Relaxed structures: Fm-3m TaN(100) on P4/mbm V3B2(110)

5 cells of TaN(100) on 2 of V3B2(110), with [011] along [001]; the film is strained by +3.9% and −3.2% in the plane and +0.2% along its normal. The learned potential PET-MAD placed the film on the substrate, for up to three pairs of terminations. DFT then relaxed up to 6 Å on each side of the interface, with the rest of the substrate held and the rest of the film rigid, and the same atoms of each slab alone.

The interface (24 B, 30 N, 30 Ta and 36 V atoms), relaxed in r2SCAN+rVV10:
120
Lattice="3.0025 0 0 0 16.1165 0 0 0 38.4" pbc="T T F"
V 2.996 3.979 6.71
V 2.996 12.038 6.71
V 1.5 5.897 7.31
V 1.5 13.955 7.31
B 0.002 2.092 7.833
B 0.002 10.15 7.833
V 1.503 0.659 8.544
V 1.503 8.717 8.544
B 3.002 5.141 8.644
B 3.002 6.935 8.572
B 3.002 13.199 8.644
B 3.002 14.993 8.572
V 1.502 3.473 8.668
V 1.502 11.531 8.668
B 0.001 2.003 9.55
B 0.001 10.062 9.55
V 1.501 6.054 10.058
V 1.501 14.113 10.058
V 0.001 0.004 10.581
V 0.001 8.062 10.581
V 0 4.042 10.663
V 0 12.101 10.663
V 1.501 2.008 11.221
V 1.501 10.066 11.221
B 0 6.059 11.745
B 0 14.117 11.745
B 0 1.121 12.636
B 0 2.908 12.636
V 1.501 4.606 12.636
V 1.501 7.482 12.636
B 0 9.179 12.636
B 0 10.966 12.636
V 1.501 12.664 12.636
V 1.501 15.54 12.636
B 0 6.055 13.499
B 0 14.111 13.537
V 1.501 2.014 14.09
V 1.501 10.078 14.101
V 0 4.034 14.628
V 0 8.077 14.626
V 0 0.021 14.692
V 0 12.076 14.674
V 1.501 6.052 15.14
V 1.501 14.104 15.231
B 0 2.029 15.787
B 0 10.03 15.824
B 0 6.942 16.501
V 1.501 3.538 16.615
B 0 5.18 16.602
B 3.002 15.011 16.632
V 1.501 8.598 16.689
V 1.501 11.492 16.729
B 3.002 13.209 16.67
V 1.501 0.646 16.796
B 0 2.221 17.522
B 3.002 9.999 17.62
V 1.502 6.16 17.825
V 1.501 14.124 18.039
V 3.002 12.053 18.636
V 3.002 4.379 18.796
Ta 1.501 2.019 19.206
Ta 1.501 9.555 19.402
N 3.002 14.134 19.554
Ta 1.499 6.532 20.428
N 3.001 8.21 20.403
N 3.002 1.073 20.482
N 3.002 11.049 20.491
Ta 1.501 15.547 20.546
N 3.001 4.885 20.624
Ta 1.501 12.723 20.634
Ta 3.001 1.39 22.529
Ta 3.002 4.567 22.536
Ta 3.001 7.878 22.51
Ta 3.002 10.975 22.559
Ta 3.002 14.203 22.643
N 1.5 3.009 22.692
N 1.5 6.236 22.736
N 1.5 9.466 22.79
N 1.5 12.574 22.845
N 1.5 15.918 22.753
N 3.002 7.896 24.73
N 3.002 1.455 24.753
N 3.002 4.667 24.764
N 3.002 11.094 24.772
N 3.002 14.343 24.796
Ta 1.5 3.064 24.997
Ta 1.5 6.314 25.014
Ta 1.5 9.505 25.025
Ta 1.5 12.717 25.04
Ta 1.5 15.973 25.02
Ta 3.002 1.012 26.994
Ta 3.002 4.235 26.994
Ta 3.002 7.458 26.994
Ta 3.002 10.682 26.994
Ta 3.002 13.905 26.994
N 1.501 2.615 27.18
N 1.501 5.838 27.18
N 1.501 9.062 27.18
N 1.501 12.285 27.18
N 1.501 15.508 27.18
N 0.001 1.092 29.195
N 0.001 4.316 29.195
N 0.001 7.539 29.195
N 0.001 10.762 29.195
N 0.001 13.986 29.195
Ta 1.502 2.692 29.432
Ta 1.502 5.916 29.432
Ta 1.502 9.139 29.432
Ta 1.502 12.362 29.432
Ta 1.502 15.586 29.432
Ta 0.004 0.949 31.358
Ta 0.004 4.172 31.358
Ta 0.004 7.395 31.358
Ta 0.004 10.619 31.358
Ta 0.004 13.842 31.358
N 1.506 2.563 31.708
N 1.506 5.786 31.708
N 1.506 9.01 31.708
N 1.506 12.233 31.708
N 1.506 15.456 31.708

The strained slab of Fm-3m TaN(100) alone (30 N and 30 Ta atoms), relaxed in r2SCAN+rVV10:
60
Lattice="3.0025 0 0 0 16.1165 0 0 0 25.6" pbc="T T F"
N 2.998 1.756 7.109
N 2.997 4.979 7.11
N 2.997 8.203 7.111
N 2.997 11.426 7.109
N 2.998 14.65 7.111
Ta 1.496 0.147 7.484
Ta 1.496 3.369 7.484
Ta 1.496 6.592 7.484
Ta 1.496 9.817 7.484
Ta 1.496 13.039 7.484
Ta 2.997 1.579 9.416
Ta 2.997 4.802 9.416
Ta 2.997 8.025 9.416
Ta 2.997 11.248 9.416
Ta 2.997 14.472 9.416
N 1.496 3.179 9.605
N 1.496 6.403 9.605
N 1.496 9.626 9.605
N 1.496 12.849 9.605
N 1.496 16.073 9.605
N 2.997 1.702 11.606
N 2.997 4.925 11.606
N 2.997 8.149 11.607
N 2.997 11.372 11.606
N 2.997 14.595 11.607
Ta 1.496 0.105 11.855
Ta 1.496 3.328 11.855
Ta 1.496 6.551 11.855
Ta 1.496 9.775 11.855
Ta 1.496 12.998 11.855
Ta 2.997 1.263 13.822
Ta 2.997 4.487 13.822
Ta 2.997 7.71 13.822
Ta 2.997 10.933 13.822
Ta 2.997 14.157 13.822
N 1.496 2.867 14.008
N 1.496 6.09 14.008
N 1.496 9.313 14.008
N 1.496 12.537 14.008
N 1.496 15.76 14.008
N 2.999 1.344 16.023
N 2.999 4.567 16.023
N 2.999 7.791 16.023
N 2.999 11.014 16.023
N 2.999 14.237 16.023
Ta 1.497 2.944 16.26
Ta 1.497 6.167 16.26
Ta 1.497 9.391 16.26
Ta 1.497 12.614 16.26
Ta 1.497 15.837 16.26
Ta 3.001 1.2 18.186
Ta 3.001 4.424 18.186
Ta 3.001 7.647 18.186
Ta 3.001 10.87 18.186
Ta 3.001 14.094 18.186
N 1.501 2.815 18.535
N 1.501 6.038 18.535
N 1.501 9.261 18.535
N 1.501 12.485 18.535
N 1.501 15.708 18.535

The interface (24 B, 30 N, 30 Ta and 36 V atoms), relaxed in r2SCAN+rVV10:
120
Lattice="3.0025 0 0 0 16.1165 0 0 0 38.4" pbc="T T F"
B 0.002 2.015 7
B 0.002 10.074 7
V 1.502 0.606 7.67
V 1.5 3.428 7.67
V 1.502 8.664 7.67
V 1.5 11.486 7.67
B 0.001 5.157 7.828
B 0.001 6.932 7.827
B 0.001 13.215 7.828
B 0.001 14.99 7.827
B 3.002 2.015 8.681
B 3.002 10.073 8.681
V 1.502 6.044 9.09
V 1.502 14.102 9.09
V 0 0.011 9.73
V 0 4.018 9.732
V 0 8.07 9.73
V 0 12.076 9.732
V 1.501 2.014 10.322
V 1.501 10.072 10.322
B 0 6.045 10.838
B 0 14.103 10.838
B 3.002 1.115 11.746
B 3.002 2.913 11.745
V 1.502 4.608 11.742
V 1.501 7.48 11.743
B 3.002 9.173 11.746
B 3.002 10.971 11.745
V 1.502 12.666 11.742
V 1.501 15.538 11.743
B 0 6.044 12.627
B 0 14.102 12.627
V 1.501 2.018 13.177
V 1.501 10.07 13.176
V 0 4.031 13.761
V 0 8.056 13.761
V 0 12.091 13.753
V 0 16.114 13.753
V 1.501 6.044 14.327
V 1.501 14.103 14.325
B 0 2.017 14.86
B 0 10.07 14.859
V 1.501 0.564 15.742
V 1.501 11.525 15.74
V 1.501 3.439 15.792
B 0 5.12 15.79
B 0 6.967 15.79
V 1.501 8.65 15.793
B 0 13.21 15.776
B 0 14.998 15.777
B 0 2.019 16.621
B 0 10.069 16.62
V 1.501 6.042 17.069
V 1.501 14.103 17.159
V 0 12.154 17.804
V 0 16.057 17.81
V 0 4.032 17.947
V 0 8.056 17.947
V 1.501 1.83 18.19
V 1.501 10.266 18.188
Ta 1.501 6.042 19.601
N 0 1.31 19.711
N 0 10.792 19.703
N 0 7.498 20.049
N 0 4.594 20.052
Ta 1.501 12.517 20.129
Ta 1.501 15.718 20.146
Ta 1.501 3.077 20.333
Ta 1.501 9.019 20.315
N 0 14.117 20.432
Ta 0 1.114 22.147
Ta 0 10.879 22.126
Ta 0 4.392 22.303
Ta 0 7.612 22.297
N 1.501 2.738 22.541
N 1.501 6.036 22.534
N 1.501 9.313 22.537
N 1.501 12.458 22.487
Ta 0 14.013 22.453
N 1.501 15.646 22.511
N 0 1.244 24.399
N 0 10.921 24.399
N 0 4.483 24.489
N 0 7.717 24.475
N 0 14.143 24.603
Ta 1.501 2.865 24.724
Ta 1.501 6.107 24.742
Ta 1.501 9.355 24.741
Ta 1.501 12.508 24.734
Ta 1.501 15.812 24.757
Ta 0 0.83 26.722
Ta 0 4.053 26.722
Ta 0 7.276 26.722
Ta 0 10.5 26.722
Ta 0 13.723 26.722
N 1.502 2.433 26.907
N 1.502 5.656 26.907
N 1.502 8.88 26.907
N 1.502 12.103 26.907
N 1.502 15.326 26.907
N 0.002 0.91 28.923
N 0.002 4.134 28.923
N 0.002 7.357 28.923
N 0.002 10.58 28.923
N 0.002 13.804 28.923
Ta 1.503 2.51 29.16
Ta 1.503 5.734 29.16
Ta 1.503 8.957 29.16
Ta 1.503 12.18 29.16
Ta 1.503 15.404 29.16
Ta 0.005 0.767 31.085
Ta 0.005 3.99 31.085
Ta 0.005 7.213 31.085
Ta 0.005 10.437 31.085
Ta 0.005 13.66 31.085
N 1.507 2.381 31.435
N 1.507 5.604 31.435
N 1.507 8.828 31.435
N 1.507 12.051 31.435
N 1.507 15.274 31.435

The interface (24 B, 30 N, 30 Ta and 36 V atoms), relaxed in r2SCAN+rVV10:
120
Lattice="3.0025 0 0 0 16.1165 0 0 0 38.4" pbc="T T F"
V 1.502 2.019 7.024
V 1.502 10.077 7.024
V 3.002 0.015 7.376
V 0.001 4.019 7.375
V 3.002 8.073 7.376
V 0.001 12.077 7.375
V 1.501 6.043 8.078
V 1.501 14.102 8.078
B 3.002 2.016 8.583
B 3.002 10.074 8.583
B 3.002 5.142 9.422
B 3.002 6.944 9.421
B 3.002 13.2 9.422
B 3.002 15.002 9.421
V 1.502 0.57 9.459
V 1.502 3.458 9.461
V 1.502 8.628 9.459
V 1.502 11.517 9.461
B 0 2.014 10.36
B 0 10.073 10.36
V 1.502 6.044 10.89
V 1.502 14.102 10.89
V 0 4.035 11.466
V 0.001 8.053 11.463
V 0 12.093 11.466
V 0.001 16.111 11.463
V 1.501 2.014 12.046
V 1.501 10.073 12.046
B 0 6.044 12.575
B 0 14.102 12.575
B 0 1.116 13.479
B 0 2.906 13.464
V 1.501 4.607 13.456
V 1.501 7.483 13.462
B 0 9.186 13.478
B 0 10.976 13.49
V 1.501 12.668 13.481
V 1.501 15.531 13.488
B 0 6.048 14.34
B 0 14.087 14.386
V 1.501 2.028 14.914
V 1.501 10.08 14.939
V 0 4.008 15.459
V 0 8.081 15.48
V 0 12.075 15.542
V 0 16.104 15.502
V 1.501 6.039 15.994
V 1.501 14.102 16.079
B 0 2.054 16.585
B 0 10.061 16.598
B 0 5.148 17.279
B 0 6.921 17.282
V 1.501 0.595 17.422
B 0 13.187 17.435
B 0 14.963 17.646
V 1.501 3.543 17.665
V 1.501 8.511 17.68
V 1.501 11.483 17.788
B 0 9.98 18.238
B 0 1.989 18.274
Ta 0 6.001 19.281
Ta 0 13.292 19.6
Ta 0 0.13 19.767
N 1.501 4.602 19.853
N 1.501 7.469 19.934
N 1.501 11.98 19.922
Ta 3.002 9.013 20.149
Ta 0 3.076 20.299
N 1.501 14.708 20.348
N 1.501 1.48 20.562
Ta 1.501 11.008 21.803
Ta 1.501 4.631 22.18
Ta 1.501 7.818 22.196
N 0 12.714 22.307
N 3.002 6.264 22.445
N 3.002 9.488 22.407
Ta 1.501 14.321 22.43
N 0 15.919 22.397
N 0 3.008 22.536
Ta 1.501 1.316 22.588
N 1.501 11.12 24.264
N 1.501 4.806 24.394
N 1.501 7.984 24.384
Ta 3.002 9.59 24.643
Ta 0 12.659 24.58
N 1.501 14.301 24.56
Ta 0 15.964 24.628
N 1.501 1.521 24.663
Ta 0 3.243 24.714
Ta 3.002 6.393 24.677
Ta 1.501 1.146 26.666
Ta 1.501 4.369 26.666
Ta 1.501 7.592 26.666
Ta 1.501 10.816 26.666
Ta 1.501 14.039 26.666
N 0 2.749 26.852
N 0 5.973 26.852
N 0 9.196 26.852
N 0 12.419 26.852
N 0 15.643 26.852
N 1.503 1.226 28.867
N 1.503 4.45 28.867
N 1.503 7.673 28.867
N 1.503 10.896 28.867
N 1.503 14.12 28.867
Ta 0.002 2.827 29.104
Ta 0.002 6.05 29.104
Ta 0.002 9.273 29.104
Ta 0.002 12.497 29.104
Ta 0.002 15.72 29.104
Ta 1.505 1.083 31.03
Ta 1.505 4.306 31.03
Ta 1.505 7.53 31.03
Ta 1.505 10.753 31.03
Ta 1.505 13.976 31.03
N 0.005 2.697 31.38
N 0.005 5.921 31.38
N 0.005 9.144 31.38
N 0.005 12.367 31.38
N 0.005 15.59 31.38
